Relaxed crystal structures

Gd2RhIr (Fm-3m), relaxed in r2SCAN:
{"group": "Fm-3m", "cell": {"a": 6.895}, "sites": [["Gd", "8c", 0.25, 0.25, 0.25], ["Rh", "4a", 0, 0, 0], ["Ir", "4b", 0.5, 0.5, 0.5]]}

GdPd2Sn (Fm-3m), relaxed in r2SCAN:
{"group": "Fm-3m", "cell": {"a": 6.794}, "sites": [["Pd", "8c", 0.25, 0.25, 0.25], ["Gd", "4a", 0, 0, 0], ["Sn", "4b", 0.5, 0.5, 0.5]]}

GdPd2In (Fm-3m), relaxed in r2SCAN:
{"group": "Fm-3m", "cell": {"a": 6.794}, "sites": [["Pd", "8c", 0.25, 0.25, 0.25], ["Gd", "4a", 0, 0, 0], ["In", "4b", 0.5, 0.5, 0.5]]}

GdAu2In (Fm-3m), relaxed in r2SCAN:
{"group": "Fm-3m", "cell": {"a": 6.996}, "sites": [["Au", "8c", 0.25, 0.25, 0.25], ["Gd", "4a", 0, 0, 0], ["In", "4b", 0.5, 0.5, 0.5]]}

Gd2RhPt (Fm-3m), relaxed in r2SCAN:
{"group": "Fm-3m", "cell": {"a": 6.957}, "sites": [["Gd", "8c", 0.25, 0.25, 0.25], ["Rh", "4a", 0, 0, 0], ["Pt", "4b", 0.5, 0.5, 0.5]]}

GdPd2Bi (Fm-3m), relaxed in r2SCAN:
{"group": "Fm-3m", "cell": {"a": 6.926}, "sites": [["Pd", "8c", 0.25, 0.25, 0.25], ["Gd", "4a", 0, 0, 0], ["Bi", "4b", 0.5, 0.5, 0.5]]}

GdMgPt2 (Fm-3m), relaxed in r2SCAN:
{"group": "Fm-3m", "cell": {"a": 6.734}, "sites": [["Pt", "8c", 0.25, 0.25, 0.25], ["Gd", "4a", 0, 0, 0], ["Mg", "4b", 0.5, 0.5, 0.5]]}

GdRh2Zn (Fm-3m), relaxed in r2SCAN:
{"group": "Fm-3m", "cell": {"a": 6.438}, "sites": [["Rh", "8c", 0.25, 0.25, 0.25], ["Gd", "4a", 0, 0, 0], ["Zn", "4b", 0.5, 0.5, 0.5]]}

GdMgPd2 (Fm-3m), relaxed in r2SCAN:
{"group": "Fm-3m", "cell": {"a": 6.761}, "sites": [["Pd", "8c", 0.25, 0.25, 0.25], ["Gd", "4a", 0, 0, 0], ["Mg", "4b", 0.5, 0.5, 0.5]]}

GdLuPd2 (Fm-3m), relaxed in r2SCAN:
{"group": "Fm-3m", "cell": {"a": 6.948}, "sites": [["Pd", "8c", 0.25, 0.25, 0.25], ["Gd", "4a", 0, 0, 0], ["Lu", "4b", 0.5, 0.5, 0.5]]}
